Relaxed structures: amorphous SiO2/HfO2 with an oxide layer of 75% Nb and 25% Ti

Each slab has the added oxide between SiO2 below and HfO2 above. Learned potentials melted, quenched and relaxed it. DFT then relaxed only its middle, for up to 12 steps.

A slab (Hf24Nb6O115Si24Ti2), relaxed in r2SCAN:
171
Lattice="10.5 0 0 0 10.5 0 0 0 30" pbc="T T F"
O 0.84 8.941 5.448
O 9.098 7.178 5.69
O 3.725 9.862 5.711
O 5.346 7.885 5.767
O 6.382 10.398 5.902
O 1.665 0.791 6.015
O 8.989 4.465 5.952
O 8.192 1.866 6.107
O 4.191 5.452 6.143
O 2.261 3.598 6.179
O 6.791 5.821 6.168
Si 9.937 8.491 6.227
Si 2.143 9.735 6.152
Si 5.168 9.394 6.335
O 8.937 9.77 6.316
Si 8.383 5.905 6.437
Si 7.77 0.373 6.615
Si 5.375 6.476 6.565
Si 1.586 2.216 6.777
Si 9.028 3.075 6.804
O 0.037 2.566 6.983
Si 2.922 4.879 6.971
O 1.899 6.135 7.21
O 2.336 8.826 7.513
O 10.449 7.977 7.681
Si 1.474 7.513 7.99
O 5.347 9.317 7.963
O 8.534 5.994 8.062
O 7.542 0.557 8.211
O 2.355 1.893 8.163
O 5.153 6.781 8.162
O 8.458 3.424 8.302
O 3.437 4.273 8.402
Si 5.214 8.133 9.078
Si 2.932 2.97 9.217
Si 8.52 4.809 9.172
O 1.517 7.017 9.516
Si 7.449 10.171 9.604
O 6.595 8.757 9.821
O 8.996 9.791 9.791
O 9.916 5.309 9.942
O 4.093 2.279 10.141
O 1.599 2.945 10.209
O 4.135 7.845 10.215
O 7.386 5.028 10.296
Si 0.363 6.505 10.556
O 7.021 0.717 10.784
O 3.686 10.227 10.836
O 0.588 0.283 10.913
O 10.267 7.973 11.028
Si 9.969 9.575 11.044
Si 1.128 1.802 11.316
Si 3.863 1.234 11.392
Si 3.703 8.745 11.496
O 6.614 3.179 11.764
Si 7.367 4.579 11.857
O 0.999 5.847 11.886
Si 6.622 1.605 12.064
O 2.497 1.572 12.172
O 0.023 2.528 12.211
O 2.395 8.196 12.207
O 5.085 1.266 12.444
O 9.141 9.825 12.423
O 8.832 4.508 12.527
O 4.84 8.707 12.638
O 6.656 5.594 12.9
O 7.59 1.46 13.361
Nb 1.455 7.013 13.468
Nb 10.277 3.88 13.573
O 8.347 7.563 13.642
Si 8.435 9.187 13.695
O 6.855 9.597 13.909
Si 7.223 6.487 14.134
O 0.398 8.206 14.12
Si 5.503 8.732 14.079
O 0.405 5.423 14.306
O 1.414 2.942 14.413
O 5.88 7.257 14.6
O 2.855 6.635 14.733
O 9.345 2.991 14.969
O 9.063 9.979 15.031
Ti 7.924 1.909 15.064
O 4.566 9.326 15.281
O 6.705 3.194 15.371
O 3.914 3.059 15.465
O 7.886 5.802 15.469
Nb 2.003 2.738 16.068
O 3.005 0.872 16.231
Nb 5.269 3.622 16.488
O 7.556 0.879 16.647
O 4.816 5.374 16.598
Hf 3.024 6.325 16.639
O 2.207 8.347 16.746
O 7.343 8.366 16.695
O 0.719 1.668 16.816
O 1.856 4.608 16.782
Nb 8.609 9.704 16.848
Nb 3.503 9.767 16.764
Ti 8.521 6.648 16.982
O 9.82 8.042 17.019
O 4.861 2.626 18.045
O 9.649 5.742 18.104
O 4.309 7.3 18.126
O 4.865 10 18.182
O 10.027 10.163 18.28
O 7.417 2.849 18.548
O 1.853 6.509 18.545
O 7.312 6.614 18.455
Hf 0.929 8.405 18.526
O 2.188 10.118 18.515
O 2.215 2.932 18.64
O 10.157 3.01 18.68
O 7.43 9.909 18.665
Hf 6.323 1.268 18.774
Hf 6.074 8.212 18.807
Hf 0.809 1.343 18.885
Hf 0.839 4.637 18.87
O 4.522 4.894 19.819
O 9.891 8.119 19.883
Hf 3.66 3.123 20.027
Hf 3.477 6.574 20.005
Hf 8.671 3.057 20.072
Hf 8.624 6.304 20.073
Hf 3.526 10.079 20.136
O 4.721 1.274 20.155
Hf 8.831 9.914 20.154
O 9.891 1.145 20.338
O 4.718 8.326 20.345
O 9.979 4.817 20.398
O 2.1 8.344 20.388
O 2.142 1.172 20.546
O 7.377 1.19 20.526
O 2.126 4.755 20.507
O 7.37 8.181 20.52
O 7.444 4.732 20.57
O 3.278 2.987 22.183
O 8.527 2.998 22.175
O 3.28 6.493 22.182
O 8.53 6.484 22.175
O 3.276 9.989 22.183
O 8.524 9.986 22.174
O 0.753 2.991 22.369
O 6 2.991 22.37
O 0.755 6.492 22.374
O 6.003 6.49 22.367
O 0.75 9.991 22.369
O 5.999 9.991 22.37
Hf 1.87 1.241 22.665
Hf 7.116 1.241 22.658
Hf 1.872 4.741 22.665
Hf 7.123 4.741 22.66
Hf 1.872 8.242 22.667
Hf 7.119 8.241 22.657
Hf 4.538 2.989 23.765
Hf 9.785 2.99 23.759
Hf 4.54 6.489 23.763
Hf 9.785 6.488 23.761
Hf 4.535 9.989 23.766
Hf 9.783 9.989 23.758
O 3.244 1.239 24.137
O 8.493 1.242 24.123
O 3.249 4.742 24.135
O 8.496 4.742 24.136
O 3.246 8.242 24.139
O 8.494 8.238 24.127
O 0.433 1.24 24.187
O 5.686 1.24 24.19
O 0.437 4.739 24.189
O 5.691 4.74 24.188
O 0.435 8.242 24.19
O 5.689 8.239 24.186

A slab (Hf24Nb6O115Si24Ti2), relaxed in r2SCAN:
171
Lattice="10.5 0 0 0 10.5 0 0 0 30" pbc="T T F"
O 9.739 0.756 5.347
O 1.187 9.284 5.476
O 9.006 8.667 5.675
O 8.738 3.546 5.774
O 8.251 6.157 5.758
Si 10.173 9.781 5.933
O 2.245 6.961 6.133
O 3.973 8.956 6.076
O 6.047 0.08 6.192
Si 9.345 2.083 6.257
O 5.645 2.652 6.283
O 3.972 4.904 6.282
O 6.487 8.022 6.345
Si 2.411 8.58 6.348
Si 8.047 7.609 6.472
Si 8.325 4.835 6.695
O 3.032 2.526 6.801
Si 5.438 9.182 6.751
O 0.265 2.458 6.923
Si 4.377 3.445 6.915
Si 6.451 1.424 6.995
O 8.058 1.578 7.118
Si 2.793 5.747 7.062
O 1.712 4.614 7.534
O 6.914 4.845 7.542
Si 1.647 2.975 7.556
O 10.213 9.863 7.554
O 9.506 5.06 7.808
O 2.159 9.079 7.884
O 8.411 7.379 8.081
O 3.34 6.514 8.374
O 5.422 9.258 8.394
O 5.941 1.275 8.528
O 4.755 3.789 8.475
O 0.404 7.352 8.477
Si 0.667 8.96 8.498
Si 9.608 6.411 8.706
Si 6.05 4.673 8.923
O 1.731 2.239 8.985
Si 5.81 10.455 9.349
O 5.471 5.991 9.685
Si 4.008 6.71 9.87
O 6.886 3.808 10.04
O 7.238 10.155 10.021
O 0.417 9.322 10.075
O 9.44 5.958 10.246
O 4.641 0.158 10.418
Si 1.016 2.234 10.418
O 0.294 3.665 10.378
O 10.272 1.216 10.597
O 4.373 8.08 10.748
O 2.82 6.059 10.765
Si 9.954 4.746 11.213
Si 10.327 10.252 11.286
Si 4.63 9.493 11.548
Si 7.389 0.04 11.585
O 2.119 1.813 11.567
Si 7.228 3.313 11.559
O 7.322 1.677 11.744
O 8.668 4.034 11.926
O 8.865 9.953 11.943
O 0.626 5.304 12.173
Si 2.176 5.814 12.223
O 6.117 9.717 12.28
O 3.422 9.96 12.495
O 0.858 10.281 12.542
O 6.052 3.823 12.583
Si 2.261 0.592 12.672
O 3.252 4.779 12.902
O 2.002 7.199 13.074
Nb 4.82 4.388 13.966
O 2.6 1.238 14.13
O 5.206 6.181 14.22
Si 1.284 7.131 14.536
O 0.886 5.579 14.791
O 5.247 2.287 14.924
O 0.106 8.158 14.877
O 3.497 3.995 15.367
O 6.364 4.463 15.449
O 7.676 7.705 15.365
O 2.536 7.329 15.585
Nb 3.77 1.137 15.67
O 4.049 9.853 15.715
Ti 1.791 4.405 15.824
O 0.686 2.864 15.902
Nb 6.332 6.567 15.864
Ti 9.263 8.427 16.168
O 8.172 2.26 16.469
Nb 6.336 2.803 16.531
O 5.058 7.599 16.685
O 9.318 4.667 16.783
Nb 3.203 8.398 16.913
O 1.781 9.545 17.02
O 9.07 10 17.011
O 5.448 1.109 17.107
Nb 9.831 2.954 17.117
O 2.775 1.537 17.169
O 1.872 5.13 17.405
O 9.402 7.319 17.498
O 6.966 5.997 17.554
O 5.439 3.708 17.816
O 0.022 1.503 18.441
Hf 1.874 0.348 18.624
Hf 9.042 5.626 18.587
O 2.914 7.396 18.562
O 3.806 9.796 18.781
O 0.005 3.989 18.867
O 7.176 9.286 18.91
Hf 5.69 0.238 18.951
O 7.433 1.311 18.983
O 7.672 3.969 18.973
Hf 8.991 10.428 19
O 0.363 9.561 19.134
Hf 5.92 5.233 19.198
O 3.843 4.74 19.429
Hf 1.963 5.575 19.363
O 0.089 6.486 19.637
O 2.212 1.821 20.036
O 7.733 6.339 19.985
O 5.315 7.041 20.049
O 5.214 1.701 20.2
Hf 3.723 8.284 20.382
Hf 7.521 2.724 20.505
Hf 0.229 2.751 20.468
Hf 3.789 3.057 20.53
Hf 7.091 8.101 20.522
Hf 0.5 8.195 20.575
O 9.219 1.418 20.668
O 9.012 9.062 20.83
O 2.225 6.968 20.877
O 5.495 9.471 20.933
O 5.773 4.1 20.958
O 1.894 4.16 20.962
O 2.11 9.523 20.953
O 9.115 3.975 21.065
O 0.3 2.969 22.622
O 3.825 2.97 22.625
O 7.313 2.967 22.628
O 0.315 8.22 22.621
O 3.835 8.221 22.618
O 7.325 8.218 22.623
O 0.316 0.247 22.814
O 3.82 0.249 22.812
O 7.319 0.249 22.82
O 0.317 5.495 22.82
O 3.823 5.496 22.821
O 7.319 5.498 22.826
Hf 2.068 4.389 23.105
Hf 5.571 4.383 23.114
Hf 9.065 4.383 23.111
Hf 2.069 9.638 23.098
Hf 5.571 9.634 23.102
Hf 9.067 9.633 23.104
Hf 0.312 1.72 24.205
Hf 3.817 1.719 24.206
Hf 7.315 1.72 24.213
Hf 0.321 6.972 24.207
Hf 3.826 6.974 24.206
Hf 7.323 6.974 24.213
O 2.066 0.579 24.623
O 5.562 0.574 24.629
O 9.068 0.574 24.631
O 2.059 3.019 24.573
O 5.565 3.017 24.591
O 9.058 3.017 24.589
O 2.072 5.832 24.63
O 5.57 5.828 24.638
O 9.074 5.827 24.635
O 2.076 8.272 24.57
O 5.576 8.27 24.581
O 9.072 8.269 24.584

A slab (Hf24Nb6O115Si24Ti2), relaxed in r2SCAN:
171
Lattice="10.5 0 0 0 10.5 0 0 0 29" pbc="T T F"
O 0.157 7.94 5.043
O 8.508 2.124 5.076
O 2.84 7.321 5.126
O 8 7.351 5.087
O 0.565 1.267 5.231
O 2.162 9.77 5.24
O 5.884 2.443 5.316
O 5.411 6.386 5.291
O 3.276 1.653 5.447
O 7.429 4.682 5.444
O 9.048 9.944 5.442
Si 1.643 8.293 5.623
Si 9.534 1 5.709
Si 7.337 3.072 5.75
Si 9.2 8.319 5.693
Si 6.974 6.236 5.763
Si 1.981 0.748 5.856
Si 3.934 6.487 5.985
O 3.195 5.057 6.21
Si 4.66 1.943 6.265
O 4.979 0.571 7.081
O 1.437 8.235 7.22
O 9.583 1.3 7.312
O 9.196 7.953 7.296
O 7.467 2.858 7.357
O 4.41 3.12 7.354
O 7.012 6.582 7.364
O 4.149 7.168 7.427
O 1.915 0.639 7.501
Si 3.121 4.091 7.498
O 1.792 3.168 7.63
O 7.395 0.229 7.928
Si 8.22 1.629 8.116
Si 5.835 0.018 8.334
Si 8.152 7.243 8.324
Si 1.863 1.843 8.593
O 5.465 8.983 8.561
Si 1.554 7.814 8.772
Si 4.468 7.778 8.883
O 3.393 4.748 8.956
O 1.409 6.197 9.052
O 3.246 1.868 9.328
O 8.763 6.136 9.293
O 3.001 8.254 9.378
O 7.832 8.394 9.517
O 0.652 1.772 9.629
O 8.424 2.1 9.598
O 5.517 0.773 9.742
O 0.433 8.533 9.722
O 9.886 4.161 10.029
Si 2.274 5.191 10.044
O 5.152 6.857 10.062
Si 4.127 1.213 10.47
Si 0.303 2.994 10.626
Si 9.426 5.564 10.639
O 1.66 3.877 10.818
Si 7.93 9.024 11.012
O 3.296 10.449 11.036
O 8.325 0.085 11.12
Si 8.467 1.674 11.141
O 3.053 5.931 11.248
O 0.175 6.454 11.263
Si 0.241 8.094 11.285
Si 4.659 6.079 11.416
O 4.304 2.399 11.527
O 9.89 2.246 11.762
O 7.271 2.47 11.829
O 5.438 4.705 11.762
O 8.449 5.31 11.908
O 9.22 8.393 11.869
O 6.559 8.826 11.851
O 1.388 8.867 12.13
Si 2.551 10.006 12.411
Nb 5.678 3.025 12.68
O 5.708 0.807 12.771
O 4.787 6.871 12.846
O 2.032 0.866 13.139
O 3.764 9.248 13.237
Nb 5.713 9.676 13.395
Nb 8.373 5.031 13.812
O 6.974 3.828 13.999
O 10.092 6.291 14.084
O 7.559 9.376 14.211
O 4.509 2.909 14.265
O 7.571 6.517 14.439
Nb 4.119 7.066 14.601
Hf 9.072 7.99 14.642
O 0.085 9.21 14.734
Ti 2.074 1.593 14.876
O 9.617 4.017 14.982
O 5.67 0.328 15.196
O 2.235 4.069 15.163
O 2.312 7.164 15.166
O 5.095 8.425 15.248
O 2.59 10.363 15.406
O 0.485 1.676 15.492
Hf 0.684 5.286 15.582
O 4.655 5.58 15.57
Nb 4.141 3.75 15.961
Ti 7.259 10.098 15.985
Hf 1.381 8.815 16.125
O 8.293 0.968 16.251
O 8.265 8.428 16.497
O 3.237 1.948 16.608
Hf 9.456 2.58 16.637
O 0.116 7.135 16.558
Hf 4.276 0.044 16.676
O 5.526 3.269 17.046
O 0.289 4.259 17.272
O 8.137 3.809 17.443
O 3.091 9.068 17.424
O 6.141 9.782 17.457
O 0.172 9.51 17.708
O 3.21 4.282 17.845
Hf 9.41 7.926 18.077
O 10.016 1.879 18.475
O 4.271 0.622 18.7
Hf 6.715 3.58 18.794
Hf 3.075 2.415 18.915
O 5.593 5.521 18.905
O 9.612 6.23 18.986
O 6.865 1.614 19.066
O 3.179 7.006 19.119
Hf 10.145 4.346 19.219
Nb 3.852 5.388 19.35
Hf 0.014 0.162 19.401
O 1.874 0.826 19.368
Hf 3.134 9.463 19.392
Hf 6.566 10.263 19.378
O 8.5 9.331 19.459
O 4.652 3.314 19.837
O 1.558 3.617 19.837
O 1.276 8.93 19.942
O 5.028 8.983 19.937
O 8.426 3.698 19.958
O 3.211 4.92 21.523
O 6.708 4.926 21.521
O 10.209 4.92 21.518
O 3.212 10.168 21.522
O 6.709 10.175 21.519
O 10.206 10.171 21.519
O 3.209 2.391 21.715
O 6.708 2.398 21.713
O 10.21 2.394 21.715
O 3.209 7.641 21.716
O 6.709 7.648 21.72
O 10.209 7.643 21.71
Hf 1.46 3.508 22.004
Hf 4.958 3.511 22.004
Hf 8.459 3.512 22.002
Hf 1.459 8.757 22.002
Hf 4.957 8.76 22.006
Hf 8.46 8.762 22.002
Hf 3.208 0.921 23.106
Hf 6.708 0.925 23.103
Hf 10.207 0.922 23.104
Hf 3.208 6.171 23.108
Hf 6.708 6.175 23.107
Hf 10.208 6.174 23.102
O 1.458 2.069 23.534
O 4.958 2.071 23.53
O 8.457 2.072 23.528
O 1.459 4.878 23.476
O 4.96 4.879 23.479
O 8.459 4.88 23.476
O 1.456 7.32 23.531
O 4.957 7.32 23.534
O 8.462 7.322 23.529
O 1.457 10.127 23.473
O 4.96 10.129 23.48
O 8.459 10.13 23.477

A slab (Hf24Nb6O115Si24Ti2), relaxed in r2SCAN:
171
Lattice="10.5 0 0 0 10.5 0 0 0 30" pbc="T T F"
O 2.934 7.616 5.283
O 2.021 5.082 5.437
O 2.283 10.496 5.652
O 10.009 3.853 5.802
O 4.697 5.555 5.842
Si 3.159 6.142 5.967
O 1.854 2.555 6.057
O 7.084 4.106 6.058
Si 1.091 3.98 6.235
Si 2.674 8.983 6.165
O 6.705 0.15 6.416
Si 2.622 1.268 6.635
O 4.266 1.364 6.623
Si 8.585 3.684 6.649
O 9.384 10.019 6.612
Si 6.032 5.204 6.732
O 4.204 9.258 6.743
Si 5.177 0.056 7.022
O 8.49 2.088 6.992
O 6.965 6.523 6.985
O 1.292 8.655 6.997
Si 8.154 0.487 7.143
O 9.471 7.399 7.215
Si 10.236 8.835 7.408
O 2.877 6.383 7.555
O 1.141 4.42 7.802
O 8.774 4.814 7.829
Si 8.352 6.4 7.848
O 2.164 1.002 8.195
O 5.543 4.683 8.205
Si 2.068 5.465 8.618
O 5.476 10.496 8.585
O 8.065 0.122 8.721
O 10.206 9.215 8.989
O 8.219 6.836 9.423
O 3.209 4.671 9.466
Si 4.825 4.566 9.624
O 1.221 6.431 9.582
Si 2.529 0.473 9.718
O 3.383 9.595 9.702
Si 9.12 10.151 9.786
O 5.641 8.173 9.863
Si 5.007 9.684 9.913
O 9.491 1.091 10.375
O 3.438 1.563 10.455
O 5.218 3.267 10.479
O 5.432 5.717 10.546
O 1.299 0.256 10.734
Si 8.587 7.542 10.836
O 8.449 9.149 10.861
Si 5.758 7.147 11.091
O 0.791 2.827 11.183
Si 1.067 6.712 11.173
Si 0.238 1.321 11.355
O 10.029 7.177 11.411
O 5.427 10.165 11.392
Si 4.17 2.547 11.485
O 2.197 7.755 11.702
O 7.291 7.076 11.827
O 1.21 5.335 11.951
O 3.126 3.591 12.145
Si 1.529 3.807 12.25
O 4.839 7.412 12.373
O 4.926 1.861 12.725
O 10.214 0.958 12.818
Si 3.333 7.909 12.867
Nb 5.459 0.168 13.342
O 7.252 0.467 13.397
O 3.705 9.398 13.397
O 0.894 3.489 13.687
O 2.94 6.867 14.021
Ti 8.954 1.02 14.143
Hf 7.123 6.881 14.143
O 2.338 1.373 14.176
O 8.978 7.391 14.357
O 8.266 2.556 14.571
O 1.343 9.176 14.559
O 6.6 8.801 14.68
Si 1.297 2.417 14.833
O 7.504 5.148 14.885
O 4.676 0.501 15.1
Ti 2.741 10.322 15.093
O 5.335 6.586 15.33
O 8.962 9.969 15.264
O 0.022 1.554 15.39
Hf 10.489 8.139 15.45
Nb 3.599 6.796 15.824
Si 7.524 9.4 15.887
O 1.181 6.577 15.977
O 1.781 3.356 16.053
Hf 7.939 3.746 16.127
O 5.953 3.155 16.417
O 6.793 0.153 16.561
O 1.962 0.396 16.596
O 9.82 4.487 16.56
O 3.536 8.471 16.601
Nb 1.077 4.881 16.943
O 3.359 5.242 16.882
O 7.976 8.311 16.985
Nb 5.414 1.372 17.115
O 0.022 9.113 17.211
Nb 0.079 0.682 17.271
O 8.922 1.714 17.345
O 3.927 2.629 17.807
O 4.266 0.104 18.037
Hf 5.028 4.52 18.008
O 7.212 4.798 17.956
O 0.922 1.767 18.527
O 6.43 1.776 18.618
O 9.874 6.467 18.586
O 2.079 7.177 18.563
O 1.142 4.435 18.714
Hf 9.096 8.334 18.735
O 4.897 6.499 18.783
Hf 3.455 8.604 18.808
O 9.587 10.433 18.969
Hf 3.053 1.361 19.13
Hf 8.256 1.477 19.344
O 9.158 3.433 19.3
Nb 8.494 5.24 19.34
O 2.092 10.034 19.382
O 7.646 7.147 19.561
O 5.027 3.877 19.807
O 5.214 9.012 19.914
Hf 1.248 6.698 20.273
O 10.458 8.449 20.333
Hf 0.561 3.485 20.444
O 7.502 10.411 20.434
Hf 5.764 7.163 20.486
O 4.295 1.206 20.747
Hf 0.445 10.414 20.653
O 1.822 1.778 20.802
O 2.209 4.991 20.792
O 2.93 7.971 20.812
O 7.404 4.764 20.87
O 9.971 5.224 20.908
O 9.715 1.666 20.968
Hf 5.739 10.404 21.496
Hf 5.66 3.763 21.65
O 6.774 2.072 21.825
O 4.854 5.732 21.75
O 7.231 6.987 22.083
O 5.216 8.369 22.322
O 1.689 10.178 22.321
O 1.324 3.533 22.446
O 9.7 10.153 22.445
O 1.543 6.793 22.461
Hf 2.9 1.541 22.583
Hf 8.506 1.399 22.735
O 3.948 3.36 22.736
Hf 8.539 5.221 22.701
O 9.585 7.011 22.699
Hf 2.843 5.154 22.76
Hf 3.131 8.578 22.77
O 9.194 3.317 22.94
O 4.127 0.002 23.008
Hf 8.202 8.521 23.106
O 7.199 10.315 23.104
O 6.63 4.734 23.48
Hf 5.756 6.598 23.559
O 3.761 6.745 23.821
Hf 0.507 10.251 24.034
Hf 0.331 3.366 24.14
O 1.719 1.583 24.246
Hf 0.446 6.904 24.16
O 9.715 1.401 24.428
O 1.8 8.629 24.4
O 1.712 5.009 24.469
O 9.736 5.192 24.481
O 7.032 7.724 24.511
O 9.773 8.662 24.584

A slab (Hf24Nb6O115Si24Ti2), relaxed in r2SCAN:
171
Lattice="10.5 0 0 0 10.5 0 0 0 30" pbc="T T F"
O 0.076 7.246 5.329
O 2.615 6.814 5.505
O 3.907 4.44 5.91
O 7.717 6.801 5.858
O 5.443 2.107 5.996
O 6.523 4.466 6.047
O 1.752 9.341 5.971
O 5.176 6.732 6.147
Si 1.427 7.761 6.081
O 3.986 0.092 6.155
Si 3.738 6.014 6.338
Si 9.23 7.217 6.258
O 6.92 10.473 6.341
O 9.103 8.836 6.444
Si 5.208 3.607 6.473
Si 6.545 5.991 6.614
Si 5.449 0.635 6.675
Si 2.524 10.424 6.903
O 1.488 1.186 7.129
Si 8.323 10.082 7.112
O 9.348 0.839 7.314
O 10.342 3.313 7.343
O 9.539 5.99 7.302
O 1.266 7.563 7.697
Si 0.108 1.765 7.823
O 3.376 6.123 7.923
O 5.057 3.62 8.089
Si 10.142 4.735 8.123
O 5.37 0.556 8.294
O 6.45 5.825 8.265
O 2.964 9.984 8.422
O 7.96 9.428 8.538
O 1.083 5.178 8.734
Si 2.001 6.512 8.694
Si 5.653 4.68 9.152
Si 4.172 0.146 9.3
O 0.179 1.774 9.433
O 9.138 4.479 9.361
O 6.637 3.859 10.136
O 2.335 7.193 10.083
O 4.496 5.215 10.168
Si 8.182 9.505 10.155
O 7.962 0.584 10.518
O 9.701 8.988 10.558
O 4.408 0.4 10.767
Si 9.598 4.878 10.867
O 10.02 6.414 10.858
Si 0.387 2.263 10.97
O 0.342 3.88 11.18
O 7.173 8.715 11.16
O 1.822 1.687 11.386
Si 6.952 3.95 11.723
Si 2.554 7.481 11.658
Si 10.077 7.819 11.659
Si 4.254 4.928 11.763
O 3.441 8.802 11.843
O 8.375 4.697 11.904
Si 8.199 1.254 11.969
O 9.735 1.726 11.966
O 3.604 3.479 12.028
O 7.151 2.442 12.284
O 3.315 6.159 12.29
O 1.089 7.832 12.263
O 5.758 4.813 12.424
Si 2.793 2.193 12.584
O 9.011 7.914 12.854
Si 3.943 9.833 13.013
O 8.055 0.121 13.144
O 3.661 0.941 13.104
Nb 7.347 8.904 13.167
O 5.509 9.45 13.271
O 1.783 2.743 13.756
O 3.06 9.326 14.303
O 7.547 8.262 14.957
O 3.754 3.283 15.31
Nb 1.838 3.265 15.582
O 4.437 7.368 15.689
O 0.959 7.706 15.707
O 0.94 4.88 15.801
Nb 2.796 8.298 15.848
O 0.738 1.804 16.208
O 8.139 1.239 16.55
O 5.526 1.503 16.686
Ti 7.888 8.065 16.749
Ti 4.522 2.993 16.961
Nb 0.643 6.397 17.033
O 9.325 6.713 17.01
O 2.634 6.606 17.242
O 2.77 9.446 17.232
O 6.552 9.554 17.168
Si 6.779 0.665 17.252
O 5.561 4.433 17.29
Nb 9.734 1.89 17.371
O 2.635 3.381 17.409
O 9.448 3.645 17.424
Hf 4.746 6.401 17.402
O 9.291 9.245 17.445
O 6.614 7.06 17.509
O 0.789 7.923 18.785
O 6.781 0.704 18.889
O 0.769 5.323 18.949
O 4.409 7.895 18.892
O 9.318 0.875 18.957
O 0.669 2.756 19.128
O 4.404 2.783 19.051
O 7.774 2.975 19.233
O 4.206 5.316 19.193
Nb 9.809 9.276 19.223
O 0.98 10.402 19.211
O 4.266 10.455 19.23
Hf 2.644 9.257 19.326
Hf 5.979 9.26 19.342
Hf 2.492 3.871 19.415
O 7.803 5.452 19.397
O 7.913 8.602 19.448
Hf 6.094 4.034 19.562
Hf 9.455 4.066 19.571
Hf 7.818 1.392 20.611
Hf 0.866 6.62 20.613
Hf 0.692 1.345 20.674
Hf 4.346 1.353 20.683
Hf 4.307 6.645 20.718
Hf 7.887 6.898 20.73
O 9.754 7.86 20.748
O 2.545 2.459 20.805
O 2.571 7.772 20.75
O 6.013 7.766 20.831
O 6.044 2.54 20.974
O 9.514 2.608 21.036
O 2.469 5.206 21.075
O 9.682 5.354 21.138
O 9.533 10.449 21.112
O 2.577 10.469 21.13
O 6.094 10.454 21.119
O 5.915 5.244 21.161
O 0.806 1.148 22.794
O 4.297 1.148 22.794
O 7.803 1.143 22.792
O 0.809 6.395 22.775
O 4.292 6.396 22.776
O 7.803 6.39 22.773
O 0.804 3.866 22.987
O 4.304 3.867 22.987
O 7.804 3.861 22.978
O 0.807 9.12 22.977
O 4.303 9.12 22.977
O 7.804 9.116 22.97
Hf 2.554 4.983 23.265
Hf 6.055 4.978 23.261
Hf 9.554 4.977 23.261
Hf 2.554 10.239 23.274
Hf 6.055 10.234 23.269
Hf 9.556 10.233 23.27
Hf 0.804 2.396 24.381
Hf 4.304 2.397 24.38
Hf 7.804 2.394 24.377
Hf 0.806 7.643 24.361
Hf 4.303 7.645 24.362
Hf 7.805 7.642 24.356
O 6.055 1.098 24.747
O 9.554 1.096 24.749
O 6.053 6.349 24.727
O 9.556 6.346 24.729
O 2.553 6.351 24.74
O 2.553 1.101 24.757
O 2.554 3.546 24.8
O 6.058 3.543 24.799
O 9.551 3.541 24.799
O 2.555 8.793 24.793
O 6.056 8.789 24.788
O 9.553 8.787 24.787
